Relaxed structures from a DFT study of trisilylamine adsorbed on 4H-SiC(0001), with one OH on each top Si atom

They can include metastable forms and reference structures, such as a clean host or a free molecule. Learned potentials proposed many of the starting structures, and made any amorphous part.

A slab (C48H33NO12Si51), relaxed in r2SCAN+rVV10 with the first 36 atoms held:
145
Lattice="10.6518 0 0 -5.3259 9.2248 0 0 0 32" pbc="T T F"
H 0 0 5
H 5.326 0 5
H 2.663 1.538 5
H 7.989 1.538 5
H 0 3.075 5
H 5.326 3.075 5
H -2.663 4.613 5
H 2.663 4.613 5
H 0 6.15 5
H 5.326 6.15 5
H -2.663 7.688 5
H 2.663 7.688 5
C 0 0 6.098
C 5.326 0 6.098
C 2.663 1.537 6.098
C 7.989 1.537 6.098
C 0 3.075 6.098
C 5.326 3.075 6.098
C -2.663 4.612 6.098
C 2.663 4.612 6.098
C 0 6.15 6.098
C 5.326 6.15 6.098
C -2.663 7.687 6.098
C 2.663 7.687 6.098
Si 3.551 0 6.729
Si 8.877 0 6.729
Si 0.888 1.537 6.729
Si 6.213 1.537 6.729
Si -1.775 3.075 6.729
Si 3.551 3.075 6.729
Si 0.888 4.612 6.729
Si 6.213 4.612 6.729
Si -1.775 6.15 6.729
Si 3.551 6.15 6.729
Si -4.438 7.687 6.729
Si 0.888 7.687 6.729
C 3.551 0.001 8.617
C 8.877 0.001 8.617
C 0.888 1.536 8.617
C 6.214 1.536 8.617
C -1.775 3.076 8.617
C 3.551 3.076 8.617
C 0.888 4.611 8.617
C 6.214 4.611 8.617
C -1.775 6.151 8.617
C 3.551 6.151 8.617
C -4.438 7.686 8.617
C 0.888 7.686 8.617
Si 2.664 1.539 9.246
Si 7.989 1.539 9.246
Si 0 3.073 9.246
Si 5.326 3.073 9.246
Si -2.662 4.614 9.246
Si 2.663 4.614 9.246
Si 0.001 6.148 9.247
Si 5.326 6.148 9.246
Si -2.662 7.689 9.246
Si 2.663 7.689 9.247
Si -5.326 9.223 9.246
Si 0.001 9.223 9.246
C 2.664 1.542 11.129
C 7.99 1.542 11.13
C 0.001 3.07 11.13
C 5.327 3.07 11.129
C -2.662 4.616 11.129
C 2.664 4.617 11.13
C 0.001 6.145 11.13
C 5.326 6.146 11.128
C -2.662 7.692 11.128
C 2.663 7.691 11.131
C 0.001 9.22 11.13
C 5.326 9.22 11.13
Si 1.776 0.007 11.763
Si 7.102 0.006 11.766
Si 4.439 1.531 11.765
Si 9.765 1.531 11.765
Si 1.777 3.081 11.764
Si 7.102 3.081 11.764
Si -0.887 4.606 11.765
Si 4.439 4.606 11.764
Si -3.55 6.156 11.761
Si 1.776 6.156 11.767
Si -0.887 7.681 11.764
Si 4.439 7.681 11.765
C 1.781 0.017 13.654
C 7.108 0.017 13.657
C 4.445 1.521 13.657
C 9.771 1.521 13.658
C 1.783 3.091 13.655
C 7.108 3.091 13.655
C -0.881 4.596 13.657
C 4.446 4.596 13.655
C -3.545 6.166 13.651
C 1.78 6.166 13.66
C -0.881 7.672 13.655
C 4.444 7.67 13.657
Si 2.676 1.556 14.266
Si 8.002 1.557 14.267
Si 0.015 3.056 14.265
Si 5.339 3.056 14.265
Si -2.651 4.632 14.262
Si 2.678 4.631 14.265
Si 0.011 6.132 14.268
Si 5.34 6.13 14.264
Si -2.651 7.706 14.258
Si 2.676 7.706 14.268
Si -5.312 9.205 14.266
Si 0.014 9.206 14.267
O 2.779 1.628 15.915
O 8.105 1.637 15.915
O 0.132 2.984 15.912
O 5.444 2.981 15.914
O -2.56 4.715 15.911
O 2.798 4.698 15.912
O 0.106 6.069 15.916
O 5.449 6.053 15.913
O -2.554 7.777 15.907
O 2.784 7.782 15.917
O -5.206 9.128 15.915
O 0.125 9.135 15.914
H 1.979 1.993 16.326
H 7.303 1.999 16.325
H -0.667 2.641 16.342
H 4.644 2.62 16.327
H 1.993 5.017 16.349
H 7.285 5.079 16.31
H -0.703 5.75 16.349
H 4.652 5.684 16.326
H -3.357 8.138 16.316
H 1.983 8.135 16.334
H -0.671 8.786 16.343
H 4.647 8.765 16.328
H 1.168 4.59 18.311
H -1.294 3.173 18.399
H -1.21 8.347 18.442
H 7.273 4.426 18.619
H 1.172 7.014 18.61
H -3.332 7.142 18.592
N -1.119 5.754 18.906
Si -1.994 4.263 19.119
Si 0.614 5.727 19.086
Si -1.955 7.264 19.127
H 1.009 5.54 20.508
H -2.065 3.88 20.555
H -2.05 7.628 20.567

A slab (C48H33NO12Si51), relaxed in r2SCAN+rVV10 with the first 36 atoms held:
145
Lattice="10.6518 0 0 -5.3259 9.2248 0 0 0 32" pbc="T T F"
H 0 0 5
H 5.326 0 5
H 2.663 1.538 5
H 7.989 1.538 5
H 0 3.075 5
H 5.326 3.075 5
H -2.663 4.613 5
H 2.663 4.613 5
H 0 6.15 5
H 5.326 6.15 5
H -2.663 7.688 5
H 2.663 7.688 5
C 0 0 6.098
C 5.326 0 6.098
C 2.663 1.537 6.098
C 7.989 1.537 6.098
C 0 3.075 6.098
C 5.326 3.075 6.098
C -2.663 4.612 6.098
C 2.663 4.612 6.098
C 0 6.15 6.098
C 5.326 6.15 6.098
C -2.663 7.687 6.098
C 2.663 7.687 6.098
Si 3.551 0 6.729
Si 8.877 0 6.729
Si 0.888 1.537 6.729
Si 6.213 1.537 6.729
Si -1.775 3.075 6.729
Si 3.551 3.075 6.729
Si 0.888 4.612 6.729
Si 6.213 4.612 6.729
Si -1.775 6.15 6.729
Si 3.551 6.15 6.729
Si -4.438 7.687 6.729
Si 0.888 7.687 6.729
C 3.551 0.001 8.617
C 8.877 0.001 8.617
C 0.888 1.536 8.617
C 6.213 1.536 8.617
C -1.775 3.076 8.617
C 3.551 3.076 8.617
C 0.888 4.611 8.617
C 6.213 4.611 8.617
C -1.775 6.151 8.617
C 3.551 6.151 8.617
C -4.438 7.686 8.617
C 0.888 7.686 8.617
Si 2.663 1.539 9.246
Si 7.989 1.539 9.246
Si 0 3.073 9.245
Si 5.326 3.074 9.247
Si -2.663 4.614 9.245
Si 2.663 4.614 9.246
Si 0 6.148 9.246
Si 5.326 6.148 9.246
Si -2.663 7.689 9.246
Si 2.663 7.689 9.246
Si -5.325 9.223 9.246
Si 0 9.223 9.246
C 2.664 1.542 11.129
C 7.989 1.542 11.129
C 0 3.07 11.128
C 5.326 3.071 11.131
C -2.663 4.617 11.128
C 2.663 4.617 11.13
C 0 6.146 11.129
C 5.326 6.145 11.13
C -2.663 7.692 11.129
C 2.663 7.692 11.13
C 0.001 9.22 11.13
C 5.327 9.22 11.129
Si 1.776 0.006 11.764
Si 7.101 0.006 11.765
Si 4.439 1.531 11.765
Si 9.764 1.531 11.763
Si 1.776 3.081 11.763
Si 7.101 3.081 11.765
Si -0.888 4.606 11.761
Si 4.438 4.606 11.766
Si -3.55 6.156 11.763
Si 1.776 6.156 11.764
Si -0.888 7.681 11.764
Si 4.439 7.681 11.764
C 1.781 0.017 13.656
C 7.107 0.017 13.657
C 4.445 1.521 13.657
C 9.77 1.52 13.654
C 1.781 3.091 13.654
C 7.107 3.092 13.657
C -0.882 4.596 13.651
C 4.443 4.596 13.66
C -3.544 6.166 13.654
C 1.781 6.167 13.657
C -0.882 7.671 13.655
C 4.445 7.671 13.655
Si 2.676 1.556 14.266
Si 8.002 1.557 14.266
Si 0.012 3.056 14.257
Si 5.339 3.056 14.268
Si -2.65 4.632 14.263
Si 2.673 4.63 14.267
Si 0.011 6.13 14.261
Si 5.34 6.131 14.264
Si -2.65 7.707 14.265
Si 2.677 7.706 14.264
Si -5.313 9.206 14.265
Si 0.013 9.205 14.267
O 2.786 1.627 15.914
O 8.108 1.635 15.914
O 0.109 2.985 15.905
O 5.447 2.98 15.916
O -2.541 4.71 15.912
O 2.766 4.694 15.915
O 0.102 6.047 15.911
O 5.459 6.065 15.912
O -2.546 7.781 15.914
O 2.795 7.778 15.911
O -5.21 9.134 15.914
O 0.115 9.124 15.915
H 1.989 1.976 16.342
H 7.309 1.998 16.328
H -0.694 2.623 16.314
H 4.646 2.627 16.334
H 1.956 5.011 16.347
H 7.315 5.079 16.326
H -0.706 5.682 16.31
H 4.655 5.747 16.349
H -3.346 8.142 16.326
H 1.995 8.12 16.341
H -0.686 8.762 16.325
H 4.641 8.77 16.325
H 3.839 6.123 18.333
H 1.403 7.577 18.387
H 1.392 2.398 18.466
H -0.708 3.648 18.558
H 3.795 3.692 18.578
H -0.705 6.366 18.622
N 1.529 4.994 18.9
Si 0.655 3.504 19.123
Si 3.262 4.98 19.082
Si 0.686 6.503 19.114
H 3.659 5.126 20.508
H 0.631 6.891 20.549
H 0.522 3.162 20.565

A slab (C48H33NO12Si51), relaxed in r2SCAN+rVV10 with the first 36 atoms held:
145
Lattice="10.6518 0 0 -5.3259 9.2248 0 0 0 32" pbc="T T F"
H 0 0 5
H 5.326 0 5
H 2.663 1.538 5
H 7.989 1.538 5
H 0 3.075 5
H 5.326 3.075 5
H -2.663 4.613 5
H 2.663 4.613 5
H 0 6.15 5
H 5.326 6.15 5
H -2.663 7.688 5
H 2.663 7.688 5
C 0 0 6.098
C 5.326 0 6.098
C 2.663 1.537 6.098
C 7.989 1.537 6.098
C 0 3.075 6.098
C 5.326 3.075 6.098
C -2.663 4.612 6.098
C 2.663 4.612 6.098
C 0 6.15 6.098
C 5.326 6.15 6.098
C -2.663 7.687 6.098
C 2.663 7.687 6.098
Si 3.551 0 6.729
Si 8.877 0 6.729
Si 0.888 1.537 6.729
Si 6.213 1.537 6.729
Si -1.775 3.075 6.729
Si 3.551 3.075 6.729
Si 0.888 4.612 6.729
Si 6.213 4.612 6.729
Si -1.775 6.15 6.729
Si 3.551 6.15 6.729
Si -4.438 7.687 6.729
Si 0.888 7.687 6.729
C 3.551 0.001 8.617
C 8.877 0.001 8.617
C 0.888 1.536 8.617
C 6.214 1.536 8.617
C -1.775 3.076 8.617
C 3.551 3.076 8.617
C 0.888 4.611 8.617
C 6.214 4.611 8.617
C -1.775 6.151 8.617
C 3.551 6.151 8.617
C -4.438 7.686 8.617
C 0.888 7.686 8.617
Si 2.663 1.539 9.247
Si 7.989 1.539 9.245
Si 0.001 3.073 9.246
Si 5.326 3.073 9.246
Si -2.663 4.614 9.246
Si 2.663 4.614 9.246
Si 0 6.148 9.246
Si 5.326 6.148 9.246
Si -2.663 7.689 9.246
Si 2.663 7.689 9.246
Si -5.325 9.223 9.246
Si 0 9.223 9.246
C 2.663 1.541 11.13
C 7.989 1.542 11.128
C 0.001 3.071 11.129
C 5.326 3.07 11.129
C -2.662 4.617 11.129
C 2.664 4.616 11.13
C 0 6.145 11.129
C 5.326 6.145 11.13
C -2.663 7.692 11.13
C 2.664 7.691 11.129
C 0 9.22 11.128
C 5.326 9.22 11.13
Si 1.775 0.006 11.766
Si 7.101 0.006 11.761
Si 4.439 1.531 11.765
Si 9.765 1.531 11.763
Si 1.776 3.081 11.765
Si 7.101 3.082 11.763
Si -0.887 4.606 11.764
Si 4.439 4.606 11.765
Si -3.55 6.156 11.764
Si 1.776 6.156 11.764
Si -0.887 7.681 11.763
Si 4.439 7.681 11.764
C 1.78 0.016 13.66
C 7.107 0.016 13.651
C 4.444 1.52 13.657
C 9.77 1.522 13.654
C 1.782 3.091 13.657
C 7.107 3.092 13.654
C -0.882 4.595 13.656
C 4.444 4.596 13.657
C -3.544 6.166 13.655
C 1.781 6.166 13.655
C -0.881 7.671 13.654
C 4.444 7.67 13.657
Si 2.675 1.556 14.268
Si 8.001 1.556 14.258
Si 0.013 3.056 14.266
Si 5.339 3.055 14.266
Si -2.65 4.631 14.265
Si 2.676 4.632 14.267
Si 0.013 6.13 14.265
Si 5.34 6.13 14.264
Si -2.649 7.705 14.264
Si 2.674 7.707 14.261
Si -5.316 9.206 14.267
Si 0.014 9.205 14.263
O 2.783 1.632 15.916
O 8.098 1.627 15.906
O 0.124 2.985 15.914
O 5.445 2.978 15.915
O -2.548 4.703 15.914
O 2.778 4.712 15.915
O 0.117 6.056 15.914
O 5.457 6.059 15.911
O -2.529 7.773 15.911
O 2.765 7.79 15.91
O -5.222 9.143 15.915
O 0.122 9.127 15.912
H 1.982 1.986 16.333
H 7.295 1.988 16.315
H -0.673 2.635 16.342
H 4.646 2.615 16.328
H 1.976 5.074 16.324
H 7.304 5.067 16.325
H -0.683 5.695 16.326
H 4.658 5.716 16.341
H -3.333 8.091 16.348
H 1.958 8.154 16.309
H -0.674 8.758 16.326
H 4.621 8.822 16.347
H -4.162 7.65 18.31
H -1.22 2.179 18.45
H 4.031 6.229 18.391
H 1.162 0.85 18.604
H 7.311 0.969 18.581
H 1.943 7.477 18.611
N 4.2 8.809 18.903
Si 8.684 1.092 19.125
Si 3.328 7.316 19.111
Si -4.719 8.787 19.083
H 3.256 6.93 20.546
H -4.324 8.604 20.505
H 8.579 1.449 20.566

A slab (C48H33NO12Si51), relaxed in r2SCAN+rVV10 with the first 36 atoms held:
145
Lattice="10.6518 0 0 -5.3259 9.2248 0 0 0 32" pbc="T T F"
H 0 0 5
H 5.326 0 5
H 2.663 1.538 5
H 7.989 1.538 5
H 0 3.075 5
H 5.326 3.075 5
H -2.663 4.613 5
H 2.663 4.613 5
H 0 6.15 5
H 5.326 6.15 5
H -2.663 7.688 5
H 2.663 7.688 5
C 0 0 6.098
C 5.326 0 6.098
C 2.663 1.537 6.098
C 7.989 1.537 6.098
C 0 3.075 6.098
C 5.326 3.075 6.098
C -2.663 4.612 6.098
C 2.663 4.612 6.098
C 0 6.15 6.098
C 5.326 6.15 6.098
C -2.663 7.687 6.098
C 2.663 7.687 6.098
Si 3.551 0 6.729
Si 8.877 0 6.729
Si 0.888 1.537 6.729
Si 6.213 1.537 6.729
Si -1.775 3.075 6.729
Si 3.551 3.075 6.729
Si 0.888 4.612 6.729
Si 6.213 4.612 6.729
Si -1.775 6.15 6.729
Si 3.551 6.15 6.729
Si -4.438 7.687 6.729
Si 0.888 7.687 6.729
C 3.551 0.001 8.617
C 8.877 0.001 8.617
C 0.888 1.536 8.617
C 6.214 1.536 8.617
C -1.775 3.076 8.617
C 3.551 3.076 8.617
C 0.888 4.611 8.617
C 6.214 4.611 8.617
C -1.775 6.151 8.617
C 3.551 6.151 8.617
C -4.438 7.686 8.617
C 0.888 7.686 8.617
Si 2.663 1.539 9.246
Si 7.989 1.539 9.246
Si 0 3.073 9.246
Si 5.326 3.073 9.247
Si -2.663 4.614 9.246
Si 2.663 4.614 9.247
Si 0.001 6.148 9.246
Si 5.326 6.148 9.246
Si -2.663 7.689 9.245
Si 2.663 7.689 9.246
Si -5.326 9.223 9.245
Si 0 9.223 9.246
C 2.664 1.543 11.129
C 7.989 1.542 11.129
C 0.001 3.07 11.129
C 5.326 3.07 11.131
C -2.663 4.617 11.129
C 2.663 4.617 11.13
C 0.001 6.145 11.129
C 5.326 6.144 11.129
C -2.663 7.692 11.128
C 2.663 7.692 11.13
C 0 9.22 11.129
C 5.326 9.22 11.128
Si 1.775 0.007 11.762
Si 7.102 0.007 11.764
Si 4.439 1.53 11.766
Si 9.764 1.531 11.764
Si 1.776 3.082 11.765
Si 7.101 3.082 11.765
Si -0.887 4.606 11.763
Si 4.438 4.606 11.766
Si -3.55 6.156 11.763
Si 1.775 6.157 11.765
Si -0.887 7.681 11.762
Si 4.439 7.681 11.763
C 1.78 0.018 13.651
C 7.107 0.018 13.655
C 4.444 1.519 13.659
C 9.77 1.52 13.656
C 1.781 3.092 13.657
C 7.107 3.092 13.657
C -0.882 4.595 13.654
C 4.444 4.595 13.659
C -3.545 6.166 13.654
C 1.78 6.168 13.659
C -0.883 7.67 13.652
C 4.446 7.67 13.653
Si 2.674 1.556 14.265
Si 8.001 1.557 14.266
Si 0.012 3.055 14.265
Si 5.338 3.054 14.268
Si -2.65 4.633 14.264
Si 2.674 4.633 14.268
Si 0.009 6.13 14.262
Si 5.339 6.13 14.266
Si -2.652 7.708 14.258
Si 2.678 7.709 14.262
Si -5.313 9.205 14.263
Si 0.012 9.202 14.265
O 2.774 1.629 15.912
O 8.105 1.632 15.914
O 0.112 2.983 15.914
O 5.446 2.972 15.916
O -2.541 4.712 15.913
O 2.776 4.71 15.917
O 0.091 6.055 15.914
O 5.444 6.055 15.914
O -2.558 7.789 15.905
O 2.796 7.791 15.909
O -5.204 9.13 15.911
O 0.12 9.108 15.913
H 1.977 1.99 16.33
H 7.308 1.998 16.329
H -0.685 2.615 16.326
H 4.654 2.597 16.334
H 1.979 5.078 16.331
H 7.323 5.094 16.331
H -0.698 5.646 16.307
H 4.646 5.69 16.327
H -3.351 8.186 16.303
H 2.006 8.162 16.332
H -0.645 8.681 16.332
H 4.652 8.759 16.325
H 4.343 1.462 18.292
H 1.675 7.093 18.288
H -2.689 6.5 18.513
H -3.151 8.895 18.536
H 6.619 0.638 18.63
H -0.16 5.576 18.809
N -0.668 8.146 18.934
Si 5.21 0.566 19.092
Si 0.491 6.866 19.147
Si -2.36 7.798 19.146
H 5.16 1.022 20.507
H 0.964 6.793 20.555
H -2.724 7.717 20.586
